Relaxed crystal structures

Fe29InO40 (I-4), relaxed in r2SCAN+U:
{"group": "I-4", "cell": {"a": 13.405, "c": 8.466}, "sites": [["Fe", "2a", 0, 0, 0], ["Fe", "8g", 0.0024, 0.2471, 0.1257], ["Fe", "8g", 0.0493, 0.1, 0.3747], ["Fe", "8g", 0.0522, 0.603, 0.8668], ["Fe", "8g", 0.0994, 0.1961, 0.7528], ["Fe", "8g", 0.1014, 0.7002, 0.5016], ["Fe", "8g", 0.1514, 0.2978, 0.3787], ["Fe", "8g", 0.1501, 0.7957, 0.8758], ["In", "2c", 0, 0.5, 0.25], ["O", "8g", 0.0011, 0.7543, 0.366], ["O", "8g", 0.0049, 0.7568, 0.8828], ["O", "8g", 0.0487, 0.5999, 0.6282], ["O", "8g", 0.0467, 0.0951, 0.6149], ["O", "8g", 0.0548, 0.6138, 0.1119], ["O", "8g", 0.0547, 0.1079, 0.1406], ["O", "8g", 0.1427, 0.8014, 0.1132], ["O", "8g", 0.1456, 0.2928, 0.1226], ["O", "8g", 0.1512, 0.8055, 0.6323], ["O", "8g", 0.1574, 0.2966, 0.6306]]}
